Relaxed surfaces of MnCo3Ge2 (P-3m1)

Miller indices refer to the conventional cell with roughly a = 4.0 Å, c = 5.1 Å. A slab's termination, or an adsorbate's site, needn't be the most stable one. Unless it was free, the lattice is the bulk crystal's, which may come from another functional.

A (11-20) slab (18 Co, 12 Ge and 6 Mn atoms, net moment 38.6 μB), relaxed in r2SCAN:
36
Lattice="5.0253 0 0 0 6.9597 0 0 0 24.3254" pbc="T T F"
Mn 0 0 7.105
Ge 3.512 2.18 7.054
Co 0.999 2.416 7.127
Co 4.026 4.544 7.127
Ge 1.513 4.779 7.054
Co 2.513 0 7.338
Ge 1.545 1.184 9.141
Mn 0 3.48 9.108
Ge 3.48 5.775 9.141
Co 4.136 1.156 9.181
Co 2.513 3.48 9.185
Co 0.889 5.803 9.181
Co 0.914 2.314 11.148
Co 4.111 4.645 11.148
Mn 0 0 11.173
Co 2.513 0 11.194
Ge 3.5 2.322 11.157
Ge 1.525 4.638 11.157
Co 2.513 3.48 13.131
Ge 1.525 1.158 13.168
Co 4.111 1.166 13.177
Mn 0 3.48 13.152
Co 0.914 5.794 13.177
Ge 3.5 5.801 13.168
Co 2.513 0 15.141
Co 0.889 2.323 15.144
Co 4.136 4.636 15.144
Mn 0 0 15.217
Ge 3.48 2.296 15.185
Ge 1.545 4.664 15.185
Co 2.513 3.48 16.987
Co 4.026 1.064 17.198
Mn 0 3.48 17.221
Co 0.999 5.896 17.198
Ge 1.513 1.3 17.271
Ge 3.512 5.66 17.271

A (10-12) slab (18 Co, 12 Ge and 6 Mn atoms, net moment 39.4 μB), relaxed in r2SCAN:
36
Lattice="4.0182 0 0 0 8.5843 0 0 0 24.7" pbc="T T F"
Ge 2.009 8.535 7.012
Ge 2.009 2.966 7.241
Co 0 4.244 7.222
Mn 2.009 5.847 7.213
Co 0 1.409 7.258
Co 0 7.443 7.497
Ge 0 5.708 9.103
Co 2.009 1.449 9.19
Mn 0 2.928 9.27
Co 2.009 4.399 9.312
Co 2.009 7.212 9.351
Ge 0 0.14 9.489
Ge 2.009 2.901 11.185
Mn 2.009 0.137 11.339
Co 0 4.396 11.318
Co 0 7.225 11.31
Co 0 1.606 11.403
Ge 2.009 5.915 11.427
Ge 0 0.089 13.273
Co 2.009 4.398 13.297
Co 2.009 1.609 13.382
Mn 0 5.868 13.361
Co 2.009 7.364 13.39
Ge 0 3.103 13.515
Ge 2.009 5.864 15.211
Co 0 7.377 15.349
Co 0 1.605 15.388
Mn 2.009 3.076 15.43
Co 0 4.555 15.51
Ge 2.009 0.296 15.597
Co 2.009 7.146 17.203
Co 2.009 4.595 17.442
Mn 0 0.157 17.487
Co 2.009 1.76 17.478
Ge 0 3.038 17.459
Ge 0 6.054 17.688

A (0001) slab (18 Co, 12 Ge and 6 Mn atoms, net moment 40.1 μB), relaxed in r2SCAN:
36
Lattice="4.0182 0 0 0 6.9597 0 0 0 29.3559" pbc="T T F"
Co 0 6.948 7.347
Ge 2.009 1.253 7.978
Ge 0 4.591 8.061
Co 0 2.274 8.72
Co 2.009 5.868 8.686
Mn 2.009 3.494 9.52
Mn 0 6.95 9.736
Co 2.009 1.179 10.528
Co 0 4.623 10.535
Ge 0 2.325 11.146
Ge 2.009 5.794 11.138
Co 2.009 3.481 12.136
Co 0 0.001 12.197
Ge 2.009 1.163 13.143
Ge 0 4.637 13.14
Co 0 2.318 13.759
Co 2.009 5.802 13.767
Mn 2.009 3.481 14.661
Mn 0 6.958 14.695
Co 2.009 1.162 15.597
Co 0 4.638 15.589
Ge 0 2.317 16.213
Ge 2.009 5.802 16.216
Co 2.009 3.479 17.159
Co 0 6.959 17.22
Ge 2.009 1.155 18.21
Ge 0 4.645 18.218
Co 0 2.301 18.828
Co 2.009 5.816 18.821
Mn 2.009 3.49 19.62
Mn 0 6.945 19.836
Co 2.009 1.206 20.636
Co 0 4.572 20.67
Ge 2.009 5.849 21.295
Ge 0 2.227 21.378
Co 2.009 3.491 22.009

A (20-23) slab (27 Co, 18 Ge and 9 Mn atoms, net moment 59.2 μB), relaxed in r2SCAN with the first 21 atoms held:
54
Lattice="4.0182 0 0 2.0091 14.4913 0 0 0 24.9956" pbc="T T F"
Co 2.009 4.956 10.615
Mn 4.018 3.485 10.76
Co 2.009 2.015 10.905
Ge 4.018 0.753 11.267
Co 4.018 13.727 11.364
Ge 2.009 12.21 11.461
Co 4.018 10.948 11.822
Mn 2.009 9.478 11.967
Co 4.018 8.007 12.112
Ge 2.009 6.745 12.473
Co 4.018 5.228 12.57
Ge 2.009 3.711 12.667
Co 4.018 2.449 13.029
Mn 2.009 0.979 13.174
Co 2.009 13.999 13.319
Ge 4.018 12.737 13.68
Co 2.009 11.22 13.777
Ge 4.018 9.703 13.874
Co 2.009 8.441 14.235
Mn 4.018 6.971 14.38
Co 2.009 5.5 14.526
Mn 2.009 14.415 7.116
Co 4.018 12.889 7.35
Ge 2.009 11.653 7.532
Ge 2.009 8.684 7.716
Co 4.018 10.16 7.77
Mn 2.009 6.064 8.314
Co 4.018 7.666 8.35
Co 4.018 4.497 8.533
Ge 2.009 0.271 8.85
Ge 2.009 3.233 8.776
Co 4.018 1.746 9.006
Co 2.009 13.464 9.384
Mn 4.018 11.979 9.568
Co 2.009 10.498 9.687
Ge 4.018 9.241 10.122
Ge 4.018 6.207 10.21
Co 2.009 7.722 10.214
Co 2.009 2.737 14.922
Ge 4.018 4.248 14.935
Ge 4.018 1.215 15.023
Co 4.018 14.456 15.431
Mn 2.009 12.973 15.563
Co 4.018 11.475 15.82
Co 4.018 8.755 16.097
Ge 2.009 10.249 16.154
Ge 2.009 7.225 16.353
Co 4.018 5.954 16.607
Co 4.018 2.785 16.791
Mn 2.009 4.385 16.83
Co 4.018 0.28 17.336
Ge 2.009 1.748 17.414
Ge 4.018 13.288 17.549
Co 2.009 12.085 17.725

A (11-24) slab (30 Co, 20 Ge and 10 Mn atoms, net moment 65.4 μB), relaxed in r2SCAN:
60
Lattice="6.9597 0 0 0 9.4782 0 0 0 24.4451" pbc="T T F"
Ge 1.081 3.48 7.227
Mn 0.026 6.095 7.431
Co 1.303 8.575 7.35
Co 6.853 1.288 7.586
Ge 5.844 8.589 7.577
Co 5.821 3.876 7.778
Ge 4.599 1.814 8.197
Co 4.684 6.722 8.336
Mn 3.446 4.436 8.397
Co 3.475 9.013 8.509
Ge 2.322 6.819 8.621
Co 2.332 2.215 8.755
Co 1.139 4.848 9.301
Ge 1.175 0.217 9.377
Mn 6.947 2.667 9.587
Co 0.042 7.375 9.606
Ge 5.768 5.185 9.77
Co 5.799 0.473 9.881
Co 4.624 3.147 10.291
Ge 4.65 7.917 10.413
Mn 3.483 0.959 10.596
Co 3.469 5.685 10.623
Ge 2.319 3.464 10.837
Co 2.324 8.249 10.916
Co 1.161 1.452 11.428
Ge 1.164 6.219 11.446
Co 6.949 3.983 11.715
Mn 0.006 8.733 11.697
Ge 5.79 1.786 11.923
Co 5.804 6.539 11.998
Co 4.635 9.229 12.447
Ge 4.65 4.504 12.522
Co 3.491 2.306 12.73
Mn 3.474 7.035 12.748
Ge 2.316 0.071 12.999
Co 2.319 4.838 13.017
Co 1.156 7.519 13.529
Ge 1.161 2.826 13.608
Co 0.011 0.605 13.822
Mn 6.957 5.331 13.849
Ge 5.789 7.851 14.032
Co 5.816 3.143 14.154
Co 4.641 5.817 14.564
Ge 4.672 1.104 14.675
Co 3.438 8.393 14.839
Mn 3.493 3.623 14.858
Co 2.34 1.441 15.144
Ge 2.305 6.073 15.068
Co 1.148 4.074 15.69
Ge 1.158 8.949 15.824
Co 0.005 6.755 15.936
Mn 0.034 1.854 16.048
Co 5.756 9.046 16.109
Ge 5.841 4.476 16.248
Co 4.619 2.414 16.667
Co 3.586 5.002 16.859
Ge 4.595 7.179 16.868
Mn 3.454 0.195 17.015
Co 2.176 7.193 17.095
Ge 2.399 2.81 17.218

A (01-12) slab (18 Co, 12 Ge and 6 Mn atoms, net moment 40 μB), relaxed in r2SCAN:
36
Lattice="4.0182 0 0 0 8.5843 0 0 0 25.6975" pbc="T T F"
Ge 0 7.925 7.226
Co 2.009 3.03 7.35
Mn 2.009 5.84 7.594
Ge 0 4.194 7.799
Co 0 1.738 7.978
Co 2.009 8.242 8.363
Co 0 6.223 9.068
Ge 2.009 1.836 9.37
Mn 0 0.021 9.815
Co 2.009 4.327 9.755
Ge 2.009 6.759 10.297
Co 0 2.383 10.539
Ge 0 4.655 11.197
Co 2.009 0.383 11.269
Co 0 7.097 11.799
Mn 2.009 2.847 11.867
Ge 0 0.988 12.446
Co 2.009 5.229 12.421
Co 0 3.235 13.277
Ge 2.009 7.476 13.252
Mn 0 5.617 13.831
Co 2.009 1.367 13.898
Co 0 8.081 14.429
Ge 2.009 3.809 14.501
Co 2.009 6.081 15.159
Ge 0 1.705 15.401
Co 0 4.137 15.942
Mn 2.009 8.443 15.882
Ge 0 6.628 16.328
Co 2.009 2.241 16.63
Co 0 0.221 17.334
Co 2.009 6.726 17.72
Ge 2.009 4.27 17.898
Mn 0 2.624 18.104
Co 0 5.434 18.348
Ge 2.009 0.539 18.472

A (11-22) slab (21 Co, 14 Ge and 7 Mn atoms, net moment 46.8 μB), relaxed in r2SCAN:
42
Lattice="6.4342 0 0 0 6.9597 0 0 0 25.6065" pbc="T T F"
Ge 1.432 5.809 7.249
Co 1.936 1.097 7.613
Mn 2.688 3.554 8.078
Co 5.906 6.953 8.243
Ge 0.184 2.331 8.67
Co 3.454 5.927 8.681
Ge 3.891 1.265 8.979
Co 0.719 4.615 9.118
Mn 1.436 0.003 9.716
Co 4.629 3.457 9.697
Co 2.133 2.347 10.221
Ge 5.383 5.763 10.234
Ge 2.629 4.675 10.611
Co 5.887 1.153 10.681
Mn 0.168 3.467 11.243
Co 3.368 0.019 11.269
Ge 4.146 2.321 11.838
Co 0.857 5.787 11.813
Ge 1.357 1.161 12.183
Co 4.628 4.644 12.224
Mn 5.34 0 12.803
Co 2.123 3.48 12.803
Co 6.053 2.316 13.383
Ge 2.89 5.798 13.423
Co 3.39 1.172 13.794
Ge 0.101 4.639 13.769
Co 0.879 6.941 14.337
Mn 4.078 3.493 14.363
Co 4.794 5.807 14.925
Ge 1.618 2.285 14.995
Ge 5.298 1.197 15.373
Co 2.114 4.612 15.386
Co 6.052 3.503 15.91
Mn 2.811 6.956 15.89
Co 3.528 2.345 16.489
Ge 0.356 5.694 16.628
Co 0.793 1.033 16.926
Ge 4.063 4.629 16.936
Co 4.775 0.007 17.364
Mn 1.559 3.405 17.529
Co 2.31 5.863 17.994
Ge 2.815 1.15 18.358

A (10-10) slab (9 Co, 6 Ge and 3 Mn atoms, net moment 20.7 μB), relaxed in r2SCAN:
18
Lattice="4.0182 0 0 0 5.0253 0 0 0 23.5596" pbc="T T F"
Ge 0 3.579 7.099
Co 0 1.113 7.211
Mn 2.009 4.994 8.215
Co 2.009 2.453 8.283
Ge 0 1.546 9.497
Co 0 4.117 9.466
Co 2.009 0.905 10.625
Ge 2.009 3.489 10.601
Mn 0 0 11.78
Co 0 2.513 11.78
Co 2.009 4.121 12.935
Ge 2.009 1.537 12.959
Co 0 0.909 14.093
Ge 0 3.48 14.063
Mn 2.009 0.032 15.344
Co 2.009 2.572 15.276
Co 0 3.912 16.349
Ge 0 1.447 16.461

A (21-31) slab (24 Co, 16 Ge and 8 Mn atoms, net moment 54.2 μB), relaxed in r2SCAN with the first 18 atoms held:
48
Lattice="6.4342 0 0 0.1609 8.5828 0 0 0 24.2668" pbc="T T F"
Co 3.378 7.172 10.321
Ge 3.866 4.707 10.496
Co 4.64 2.451 10.765
Mn 5.18 0.024 10.957
Co 5.88 6.179 11.15
Ge 0.22 3.923 11.418
Co 0.708 1.458 11.593
Ge 1.356 7.575 11.769
Co 2.13 5.32 12.037
Mn 2.67 2.892 12.23
Co 3.21 0.465 12.422
Ge 4.145 6.792 12.69
Co 4.633 4.327 12.866
Ge 5.12 1.861 13.041
Co 6.055 8.188 13.31
Mn 0.161 5.761 13.502
Co 0.701 3.334 13.694
Ge 1.475 1.078 13.963
Mn 6.556 8.562 7.174
Ge 1.555 3.785 7.547
Co 0.857 6.042 7.461
Ge 2.57 7.681 7.838
Co 1.923 1.449 7.997
Co 3.39 5.415 8.228
Mn 3.957 2.873 8.335
Co 4.375 0.348 8.599
Ge 5.411 6.676 8.814
Ge 6.284 1.852 9.114
Co 5.943 4.33 9.073
Co 0.813 8.155 9.5
Mn 1.458 5.751 9.722
Co 1.977 3.333 9.904
Ge 2.697 1.051 10.188
Co 2.15 7.178 14.077
Ge 2.632 4.742 14.275
Co 3.338 2.454 14.538
Mn 3.886 0.041 14.728
Co 4.746 6.233 15.072
Ge 5.496 3.982 15.31
Co 5.809 1.493 15.402
Ge 6.539 7.713 15.631
Co 0.946 5.472 15.832
Mn 1.4 2.917 16.095
Co 1.944 0.372 16.228
Co 3.456 4.33 16.462
Ge 2.923 6.686 16.536
Ge 3.76 1.987 16.895
Co 4.649 8.32 17.008

A (10-13) slab (21 Co, 14 Ge and 7 Mn atoms, net moment 46.8 μB), relaxed in r2SCAN with the first 16 atoms held:
42
Lattice="4.0182 0 0 2.0091 11.5861 0 0 0 24.4635" pbc="T T F"
Co 4.018 6.053 10.21
Mn 2.009 7.495 10.532
Co 4.018 8.937 10.853
Ge 2.009 10.249 10.904
Co 2.009 0.134 11.286
Ge 4.018 1.605 11.668
Co 2.009 2.917 11.719
Mn 4.018 4.359 12.041
Co 2.009 5.802 12.363
Ge 4.018 7.113 12.414
Co 2.009 8.585 12.796
Ge 4.018 10.056 13.177
Co 2.009 11.368 13.229
Mn 2.009 1.224 13.55
Co 4.018 2.666 13.872
Ge 2.009 3.978 13.923
Co 2.009 0.789 7.238
Ge 2.009 11.045 7.164
Mn 4.018 2.311 7.523
Ge 4.018 4.999 7.781
Co 2.009 3.816 8.046
Co 2.009 6.408 8.273
Ge 4.018 7.901 8.565
Co 2.009 9.174 8.726
Mn 4.018 10.616 8.95
Co 4.018 0.512 9.376
Ge 2.009 1.831 9.368
Co 4.018 3.26 9.831
Ge 2.009 4.734 10.217
Co 4.018 5.466 14.264
Ge 2.009 6.891 14.726
Co 4.018 8.222 14.749
Mn 2.009 9.646 14.996
Co 4.018 11.113 15.438
Ge 4.018 0.875 15.512
Co 2.009 2.36 15.836
Co 2.009 4.935 16.071
Ge 4.018 3.768 16.345
Mn 4.018 6.455 16.594
Co 2.009 7.988 16.814
Ge 4.018 9.239 17.072
Co 2.009 10.64 17.171

A (11-23) slab (24 Co, 16 Ge and 8 Mn atoms, net moment 51.9 μB), relaxed in r2SCAN with the first 19 atoms held:
48
Lattice="6.9597 0 0 3.4798 7.8474 0 0 0 24.4616" pbc="T T F"
Co 2.32 2.632 10.297
Co 3.48 0.066 10.356
Co 8.12 5.347 10.416
Ge 5.8 5.741 10.889
Mn 6.96 3.218 11
Ge 1.16 0.695 11.111
Co 5.8 1.089 11.583
Co 3.48 6.37 11.643
Co 4.64 3.804 11.703
Ge 2.32 4.198 12.175
Mn 3.48 1.675 12.286
Ge 8.12 6.999 12.397
Co 6.96 4.827 12.93
Co 5.8 7.393 12.87
Co 1.16 2.261 12.989
Ge 5.8 2.655 13.462
Mn 6.96 0.132 13.573
Ge 4.64 5.456 13.684
Co 9.28 5.85 14.156
Mn 3.488 7.798 7.197
Ge 4.586 5.266 7.304
Co 9.298 5.692 7.795
Co 3.443 3.139 7.943
Co 4.68 0.803 7.983
Ge 2.29 0.983 8.239
Mn 6.941 6.392 8.326
Ge 8.083 3.73 8.476
Co 5.82 4.226 9.008
Co 7.02 1.567 9.12
Co 4.633 6.909 9.184
Ge 9.242 7.288 9.594
Mn 3.473 4.768 9.743
Ge 4.689 2.28 9.811
Co 4.644 0.71 14.246
Co 3.511 3.315 14.169
Ge 2.306 1.073 14.745
Mn 6.967 6.432 14.837
Ge 8.135 3.914 15.02
Co 6.946 1.805 15.437
Co 5.842 4.295 15.467
Co 4.608 7.015 15.551
Ge 9.297 7.436 16.08
Mn 3.499 4.814 16.216
Ge 4.669 2.385 16.262
Co 2.31 2.544 16.543
Co 3.555 0.234 16.643
Co 8.081 5.473 16.777
Ge 5.835 5.98 17.217
